Relaxed structures from a DFT study of the reaction O-H* + (O)2Hf(NEtMe)2* → (O)3Hf(NEtMe)* + HNEtMe (later ligand exchange; following O-H* + Hf(NEtMe)4 → O-Hf(NEtMe)3* + HNEtMe and then O-H* + O-Hf(NEtMe)3* → (O)2Hf(NEtMe)2* + HNEtMe; the grafted Hf is bonded to three O of the surface) on hydroxylated monoclinic HfO2(-111), with 2.3 terminal OH and 2.3 bridging OH per nm²

They can include metastable forms and reference structures, such as a clean host or a free molecule. Learned potentials proposed many of the starting structures, and made any amorphous part.

A slab (C3H17Hf37NO78), relaxed in r2SCAN+rVV10 with the first 45 atoms held:
136
Lattice="11.8704 0 0 -4.9449 11.0328 0 0 0 27.5" pbc="T T F"
H 5.751 0.775 6.004
H 0.148 4.439 6
H 6.411 8.122 6.001
O 6.536 0.742 6.556
O 0.933 4.409 6.553
O 7.196 8.091 6.554
H 7.313 2.317 6.789
H 1.708 5.995 6.787
H -3.897 9.674 6.787
O 7.827 3.063 7.194
O 2.221 6.74 7.193
O -3.384 10.418 7.194
O 10.59 0.437 7.717
O 4.985 4.115 7.717
O -0.62 7.793 7.717
O 4.18 0.523 7.891
O -1.425 4.201 7.891
O 4.84 7.878 7.891
O 1.743 1.992 8.309
Hf 9.5 2.307 8.263
O 8.008 5.67 8.308
Hf 3.895 5.984 8.263
O 2.403 9.348 8.307
Hf -1.71 9.662 8.263
Hf 6.26 0.164 8.485
O 8.253 0.694 8.528
Hf 3.756 2.563 8.468
Hf 0.655 3.841 8.484
O 2.648 4.372 8.528
Hf -1.849 6.241 8.467
Hf 6.92 7.519 8.484
O -2.957 8.05 8.527
Hf 4.416 9.918 8.467
Hf 0.508 0.409 8.787
Hf 6.774 4.087 8.787
Hf 1.168 7.764 8.787
O 5.817 2.116 9.188
O 0.213 5.793 9.187
O 6.478 9.47 9.187
O -0.556 2.245 9.378
O 5.71 5.923 9.378
O 0.104 9.6 9.378
O 8.502 3.201 9.728
O 2.897 6.879 9.728
O -2.708 10.556 9.728
O 3.703 2.774 10.433
O -1.906 6.44 10.437
O 4.366 10.139 10.426
O 6.62 0.177 10.79
O 1.018 3.849 10.793
O 7.27 7.492 10.793
O 0.196 0.293 10.933
O 6.464 3.98 10.937
O 0.857 7.641 10.948
Hf 5.498 1.986 11.289
Hf -0.117 5.658 11.297
Hf 6.154 9.324 11.288
Hf -0.248 2.272 11.529
Hf 0.391 9.643 11.534
O 4.221 0.41 11.585
O -1.373 4.085 11.586
Hf 5.965 5.955 11.58
O 4.874 7.762 11.573
O 9.647 1.696 11.717
O 3.992 5.351 11.687
Hf 2.906 7.18 11.739
O -1.576 9.016 11.701
Hf 8.531 3.516 11.757
Hf -2.7 10.851 11.767
Hf 8.371 0.135 11.974
Hf 2.742 3.771 12.012
Hf -2.861 7.472 11.983
O 1.77 1.786 12.325
O 2.436 9.168 12.306
O 7.992 5.467 12.361
O 7.269 2.003 12.519
O -3.985 9.301 12.502
O 1.61 5.631 12.588
O 4.525 2.966 12.834
O 5.202 10.326 12.83
O -1.096 6.585 12.876
O 0.41 9.943 13.544
O -0.24 2.578 13.561
O 5.944 6.221 13.633
O 3.233 7.245 13.849
O -2.398 10.851 13.925
O 8.037 0.002 14.05
O 2.357 3.631 14.101
O 8.877 3.683 14.061
O -3.207 7.337 14.062
Hf 7.635 5.379 14.48
Hf 2.148 9.078 14.45
Hf 1.484 1.679 14.58
O 5.649 1.355 14.729
Hf 7.625 1.954 14.807
Hf 4.496 3.145 14.788
Hf 2.03 5.679 14.758
Hf -1.102 6.951 14.817
O 0.879 7.494 14.807
O 6.21 8.686 14.825
Hf -3.654 9.27 14.82
Hf 5.16 10.532 14.789
O 0.23 0.034 14.951
O 6.5 3.748 14.994
Hf -0.586 10.817 15.028
Hf -1.069 3.296 15.145
O 4.047 5.101 15.173
O -0.029 5.155 15.169
Hf 4.841 7.121 15.203
O 9.667 1.533 15.398
O -1.492 8.905 15.351
O 3.31 1.609 15.585
O 3.889 9.087 15.576
O 9.266 5.795 15.977
O 0.456 2.533 16.053
O 1.092 10.029 16.094
O 6.53 6.29 16.214
O 2.945 6.72 16.451
H 1.607 10.78 16.484
O 7.327 1.352 16.731
O -3.72 8.71 16.762
H 2.504 7.477 16.853
Hf 8.077 6.867 17.244
H 8.129 1.275 17.256
H -1.183 6.64 18.394
H -1.896 8.274 18.591
C -1.54 7.382 19.122
N 8.101 6.38 19.228
H 6.248 5.403 19.37
H -0.669 7.694 19.698
C 7.087 5.698 20.005
C -2.621 6.784 20.016
H 7.483 4.787 20.474
H -2.207 5.916 20.553
H 6.689 6.335 20.808
H -2.908 7.518 20.785

A slab (C3H17Hf37NO78), relaxed in r2SCAN+rVV10 with the first 45 atoms held:
136
Lattice="11.8704 0 0 -4.9449 11.0328 0 0 0 27.5" pbc="T T F"
H 5.751 0.775 6.004
H 0.148 4.439 6
H 6.411 8.122 6.001
O 6.536 0.742 6.556
O 0.933 4.409 6.553
O 7.196 8.091 6.554
H 7.313 2.317 6.789
H 1.708 5.995 6.787
H -3.897 9.674 6.787
O 7.827 3.063 7.194
O 2.221 6.74 7.193
O -3.384 10.418 7.194
O 10.59 0.437 7.717
O 4.985 4.115 7.717
O -0.62 7.793 7.717
O 4.18 0.523 7.891
O -1.425 4.201 7.891
O 4.84 7.878 7.891
O 1.743 1.992 8.309
Hf 9.5 2.307 8.263
O 8.008 5.67 8.308
Hf 3.895 5.984 8.263
O 2.403 9.348 8.307
Hf -1.71 9.662 8.263
Hf 6.26 0.164 8.485
O 8.253 0.694 8.528
Hf 3.756 2.563 8.468
Hf 0.655 3.841 8.484
O 2.648 4.372 8.528
Hf -1.849 6.241 8.467
Hf 6.92 7.519 8.484
O -2.957 8.05 8.527
Hf 4.416 9.918 8.467
Hf 0.508 0.409 8.787
Hf 6.774 4.087 8.787
Hf 1.168 7.764 8.787
O 5.817 2.116 9.188
O 0.213 5.793 9.187
O 6.478 9.47 9.187
O -0.556 2.245 9.378
O 5.71 5.923 9.378
O 0.104 9.6 9.378
O 8.502 3.201 9.728
O 2.897 6.879 9.728
O -2.708 10.556 9.728
O 3.703 2.773 10.433
O -1.906 6.439 10.437
O 4.367 10.139 10.427
O 6.619 0.177 10.79
O 1.018 3.849 10.793
O 7.271 7.494 10.793
O 0.197 0.292 10.933
O 6.464 3.979 10.936
O 0.857 7.641 10.949
Hf 5.498 1.986 11.289
Hf -0.116 5.658 11.297
Hf 6.154 9.325 11.288
Hf -0.248 2.272 11.529
Hf 0.391 9.642 11.535
O 4.221 0.409 11.586
O -1.373 4.085 11.588
Hf 5.965 5.955 11.578
O 4.874 7.763 11.573
O 9.646 1.697 11.717
O 3.991 5.351 11.685
Hf 2.906 7.18 11.74
O -1.577 9.015 11.702
Hf 8.531 3.517 11.758
Hf -2.699 10.851 11.766
Hf 8.371 0.135 11.974
Hf 2.742 3.771 12.012
Hf -2.862 7.469 11.983
O 1.769 1.785 12.325
O 2.436 9.169 12.306
O 7.991 5.468 12.36
O 7.269 2.004 12.521
O -3.985 9.301 12.507
O 1.611 5.631 12.587
O 4.526 2.965 12.833
O 5.203 10.328 12.831
O -1.096 6.585 12.875
O 0.407 9.939 13.545
O -0.241 2.573 13.561
O 5.941 6.219 13.628
O 3.232 7.246 13.849
O -2.399 10.851 13.925
O 8.037 0.002 14.051
O 2.356 3.63 14.101
O 8.876 3.686 14.067
O -3.208 7.335 14.063
Hf 7.628 5.384 14.486
Hf 2.149 9.077 14.451
Hf 1.484 1.68 14.581
O 5.649 1.354 14.73
Hf 7.625 1.954 14.808
Hf 4.495 3.143 14.787
Hf 2.03 5.68 14.757
Hf -1.103 6.949 14.817
O 0.879 7.494 14.811
O 6.213 8.689 14.825
Hf -3.654 9.272 14.813
Hf 5.16 10.532 14.79
O 0.232 0.034 14.956
O 6.499 3.746 15.001
Hf -0.586 10.815 15.03
Hf -1.07 3.296 15.143
O 4.046 5.099 15.17
O -0.029 5.152 15.16
Hf 4.845 7.118 15.205
O 9.666 1.532 15.401
O -1.501 8.905 15.355
O 3.31 1.608 15.585
O 3.891 9.087 15.576
O -2.595 5.804 15.991
O 0.455 2.534 16.053
O 1.092 10.028 16.093
O 6.536 6.291 16.187
O 2.949 6.718 16.449
H 1.608 10.778 16.485
O 7.33 1.346 16.733
O -3.729 8.712 16.775
H 2.51 7.473 16.858
H 8.14 1.264 17.244
Hf 8.082 6.884 17.246
H 7.006 4.305 18.011
H 8.762 4.077 18.192
C 7.81 4.125 18.734
H 7.628 3.137 19.158
N 8.038 6.52 19.252
C 7.853 5.194 19.814
H -3.639 8.535 19.821
C 8.105 7.549 20.274
H 6.92 5.161 20.397
H 8.665 4.968 20.522
H 7.19 7.574 20.882
H -2.921 7.382 20.958

A slab (C3H17Hf37NO78), relaxed in r2SCAN+rVV10 with the first 45 atoms held:
136
Lattice="11.8704 0 0 -4.9449 11.0328 0 0 0 27.5" pbc="T T F"
H 5.751 0.775 6.004
H 0.148 4.439 6
H 6.411 8.122 6.001
O 6.536 0.742 6.556
O 0.933 4.409 6.553
O 7.196 8.091 6.554
H 7.313 2.317 6.789
H 1.708 5.995 6.787
H -3.897 9.674 6.787
O 7.827 3.063 7.194
O 2.221 6.74 7.193
O -3.384 10.418 7.194
O 10.59 0.437 7.717
O 4.985 4.115 7.717
O -0.62 7.793 7.717
O 4.18 0.523 7.891
O -1.425 4.201 7.891
O 4.84 7.878 7.891
O 1.743 1.992 8.309
Hf 9.5 2.307 8.263
O 8.008 5.67 8.308
Hf 3.895 5.984 8.263
O 2.403 9.348 8.307
Hf -1.71 9.662 8.263
Hf 6.26 0.164 8.485
O 8.253 0.694 8.528
Hf 3.756 2.563 8.468
Hf 0.655 3.841 8.484
O 2.648 4.372 8.528
Hf -1.849 6.241 8.467
Hf 6.92 7.519 8.484
O -2.957 8.05 8.527
Hf 4.416 9.918 8.467
Hf 0.508 0.409 8.787
Hf 6.774 4.087 8.787
Hf 1.168 7.764 8.787
O 5.817 2.116 9.188
O 0.213 5.793 9.187
O 6.478 9.47 9.187
O -0.556 2.245 9.378
O 5.71 5.923 9.378
O 0.104 9.6 9.378
O 8.502 3.201 9.728
O 2.897 6.879 9.728
O -2.708 10.556 9.728
O 3.694 2.765 10.432
O 4.358 10.111 10.425
O -1.883 6.481 10.451
O 6.611 0.142 10.763
O 1.009 3.861 10.803
O 7.285 7.507 10.83
O 0.202 0.299 10.933
O 6.458 3.979 10.949
O 0.871 7.649 10.954
Hf 5.495 1.975 11.288
Hf -0.15 5.679 11.333
Hf 6.164 9.329 11.295
Hf -0.272 2.289 11.521
Hf 0.401 9.632 11.547
O 4.226 0.412 11.598
O -1.399 4.088 11.559
Hf 5.987 5.967 11.61
O 4.885 7.769 11.598
O 9.636 1.677 11.676
Hf 8.503 3.48 11.738
O 3.993 5.364 11.684
O -1.564 9.027 11.712
Hf -2.689 10.849 11.736
Hf 2.932 7.202 11.754
Hf 8.357 0.118 11.965
Hf 2.763 3.784 11.964
Hf -2.812 7.458 12.044
O 1.766 1.794 12.318
O 8.05 5.473 12.315
O 2.43 9.164 12.348
O 7.215 1.928 12.478
O -3.955 9.319 12.505
O 1.625 5.65 12.573
O 5.187 10.351 12.815
O 4.537 2.995 12.853
O -1.048 6.574 12.978
O -0.209 2.699 13.542
O 5.927 6.14 13.639
O 0.405 9.939 13.571
O 8.785 3.43 13.859
O 3.234 7.261 13.949
O -2.39 10.922 13.897
O 8.034 0.009 14.064
O 2.41 3.665 14.067
O -3.169 7.351 14.12
Hf 7.721 5.307 14.401
Hf 1.497 1.687 14.457
Hf 2.134 9.054 14.515
Hf 1.993 5.672 14.632
O 6.224 8.733 14.679
Hf -3.631 9.333 14.738
O 0.209 0.137 14.807
O 5.58 1.416 14.761
Hf 7.574 1.923 14.797
Hf 4.478 3.232 14.815
Hf 5.139 10.564 14.775
Hf -1.252 3.425 15.034
O 6.489 3.758 15.024
O 0.905 7.47 15.03
Hf -0.598 10.836 15.027
Hf -1.172 6.9 15.075
O 0.151 5.085 15.293
Hf 5.033 7.211 15.342
O 9.684 1.586 15.415
O -2.316 5.173 15.374
O -1.559 8.978 15.357
O 3.846 5.246 15.525
O 3.248 1.692 15.574
O 3.891 9.105 15.569
O 7.012 6.334 15.985
O 0.396 2.543 16.127
O 1.058 10.083 16.115
H 1.584 10.823 16.515
H 0.91 3.199 16.609
O 7.341 1.34 16.739
O -3.998 9.189 16.713
H 8.166 1.241 17.223
N -2.197 6.97 17.317
O 5.423 7.629 17.327
H 8.838 5.068 17.426
Hf 7.358 7.539 17.457
H -1.585 8.935 17.701
H -0.665 4.784 18.13
C -2.549 5.789 18.085
C -1.831 8.027 18.243
C -1.432 5.084 18.85
H 8.54 6.065 18.883
H -1.014 7.766 18.924
H -2.687 8.288 18.942
H -1.808 4.192 19.354
H -0.961 5.724 19.595
